Relaxed surfaces of HfGeSr2O6 (I4/m)

Miller indices refer to the conventional cell with roughly a = 5.6 Å, c = 7.9 Å. A slab's termination, or an adsorbate's site, needn't be the most stable one. Unless it was free, the lattice is the bulk crystal's, which may come from another functional.

A (001) slab (3 Ge, 3 Hf, 18 O and 6 Sr atoms), relaxed in r2SCAN with the first 10 atoms held:
30
Lattice="5.5721 0 0 0 5.5721 0 0 0 25.3798" pbc="T T F"
Hf 0 0 11.66
O 3.993 1.322 11.66
O 1.322 1.579 11.66
Ge 2.786 2.786 11.66
O 4.25 3.993 11.66
O 1.579 4.25 11.66
Sr 2.786 0 13.64
Sr 0 2.786 13.64
O 2.786 2.786 13.56
O 0 0 13.72
O 1.334 1.317 7.701
O 4.255 1.334 7.701
Hf 2.786 2.786 7.718
O 1.317 4.238 7.701
O 4.238 4.255 7.701
Ge 0 0 7.83
O 0 0 9.637
Sr 2.786 0 9.572
Sr 0 2.786 9.572
O 2.786 2.786 9.69
O 1.465 1.21 15.622
O 4.362 1.465 15.622
Hf 2.786 2.786 15.645
O 1.21 4.107 15.622
O 4.107 4.362 15.622
Ge 0 0 15.669
Sr 2.786 0 17.45
Sr 0 2.786 17.45
O 0 0 17.55
O 2.786 2.786 17.688

A (103) slab (5 Ge, 5 Hf, 30 O and 10 Sr atoms), relaxed in r2SCAN with the first 16 atoms held:
50
Lattice="5.5721 0 0 -2.786 9.2487 0 0 0 27.3707" pbc="T T F"
Hf 2.786 7.604 11.947
Sr 0 1.721 12.544
O 2.786 1.687 12.471
O -1.207 6.409 12.513
O 1.464 6.177 12.624
Ge 0 5.086 13.14
O 4.108 3.996 13.657
Sr 0 8.452 13.737
O 1.207 3.764 13.767
O 2.786 8.486 13.809
Hf 2.786 2.569 14.333
O 4.365 1.374 14.899
O 0 5.9 14.857
Sr 2.786 5.934 14.93
O 1.464 1.141 15.009
Ge 0 0.051 15.526
O 2.909 7.063 7.467
O 0.147 2.159 7.829
Sr 2.752 2.219 7.895
Ge 2.707 5.769 8.53
O 3.832 4.412 8.769
O 1.158 4.954 8.766
Sr 2.808 9.158 8.852
O 2.769 0.07 9.029
Hf -0.007 3.321 9.417
O 2.854 6.619 10.131
O 1.62 2.302 10.168
Sr -0.021 6.805 10.208
O 4.253 1.983 10.256
Ge 2.787 0.858 10.712
O -1.489 9.034 11.25
Sr 2.801 4.177 11.407
O -0.038 4.314 11.374
O 1.198 8.763 11.37
Sr -0.008 3.533 16.034
O 1.322 8.243 16.037
O 2.764 3.482 16.147
O -1.594 8.01 16.178
Hf 0.011 6.823 16.912
Sr 2.774 0.84 17.252
O -0.009 0.972 17.301
O 1.678 5.675 17.4
O -1.343 5.343 17.476
Ge 2.785 4.244 17.779
O 1.357 3.306 18.444
O -0.033 7.963 18.471
O 3.827 2.951 18.595
Sr 2.849 7.869 18.657
Hf -0.046 2.044 18.984
O 0.084 0.535 20.073

A (121) slab (10 Ge, 10 Hf, 60 O and 20 Sr atoms), relaxed in r2SCAN with the first 40 atoms held:
100
Lattice="9.6592 0 0 -3.1818 10.7096 0 0 0 27.2741" pbc="T T F"
Ge 1.607 0.477 11.72
Ge 0.016 5.832 11.72
Sr 4.83 1.45 12.314
O -0.763 4.196 12.29
Sr 3.239 6.804 12.314
O -2.354 9.551 12.29
O 3.919 4.227 12.443
O 2.328 9.581 12.443
O 0.141 1.431 12.454
O -1.45 6.786 12.454
Hf 8.052 2.422 12.908
Hf 6.461 7.776 12.908
O 2.526 0.617 13.374
O 6.304 3.412 13.363
O 0.935 5.971 13.374
O 4.713 8.767 13.363
O 7.208 0.647 13.527
Sr 1.615 3.394 13.503
O 5.617 6.002 13.527
Sr 0.024 8.748 13.503
Ge 4.838 4.366 14.097
Ge 3.247 9.721 14.097
O 4.059 2.729 14.667
Sr 8.06 5.338 14.691
O 2.468 8.084 14.667
Sr 6.469 10.693 14.691
O 8.741 2.76 14.82
O 3.372 5.319 14.831
O 7.15 8.115 14.82
O 1.781 10.674 14.831
Hf 3.214 0.955 15.285
Hf 1.623 6.31 15.285
O 1.466 1.945 15.74
O -0.125 7.3 15.74
O 5.756 4.505 15.751
O 4.165 9.86 15.751
Sr 6.437 1.927 15.88
O 0.779 4.536 15.904
Sr 4.846 7.282 15.88
O -0.812 9.89 15.904
O 1.211 0.184 7.247
O -0.38 5.539 7.247
Hf 7.74 5.31 8.28
Hf 6.149 10.665 8.28
O 7.75 1.137 8.429
O 6.159 6.491 8.429
Sr 2.985 0.937 8.619
Sr 1.394 6.292 8.619
O 2.202 3.353 8.762
O 0.611 8.708 8.762
O 7.222 3.544 8.917
O 5.631 8.899 8.917
Ge 6.49 1.928 9.472
Ge 4.899 7.283 9.472
O 5.597 0.342 9.806
O 4.007 5.697 9.806
O 0.58 0.402 9.997
O 4.958 2.827 9.976
Sr 0.053 2.964 9.981
O -1.011 5.757 9.997
O 3.367 8.182 9.976
Sr -1.538 8.319 9.981
Hf 3.183 3.863 10.345
Hf 1.593 9.218 10.345
O 1.427 4.896 10.941
O -0.164 10.251 10.941
O 7.365 1.985 11.042
O 5.774 7.34 11.042
O 2.368 2.117 11.206
Sr 6.322 4.808 11.22
O 0.778 7.472 11.206
Sr 4.731 10.163 11.22
Ge -0.012 2.9 16.493
Ge -1.603 8.255 16.493
O 8.707 1.295 17.001
Sr 3.109 3.832 17.003
O 7.116 6.649 17.001
Sr 1.518 9.187 17.003
O 3.961 1.41 17.156
O 8.171 3.887 17.16
O 2.37 6.764 17.156
O 6.581 9.242 17.16
Hf 6.505 4.849 17.799
Hf 4.914 10.204 17.799
O 0.845 3.01 18.148
O -0.745 8.365 18.148
O 6.168 0.226 18.238
O 4.578 5.581 18.238
Sr 1.673 0.515 18.381
Sr 0.082 5.87 18.381
O 5.867 2.906 18.512
O 4.276 8.26 18.512
Ge 4.925 1.409 18.698
Ge 3.334 6.764 18.698
Sr 8.375 2.458 19.302
Sr 6.784 7.813 19.302
O 9.084 0.062 19.413
O 7.493 5.417 19.413
O 3.715 1.024 19.808
O 2.124 6.379 19.808
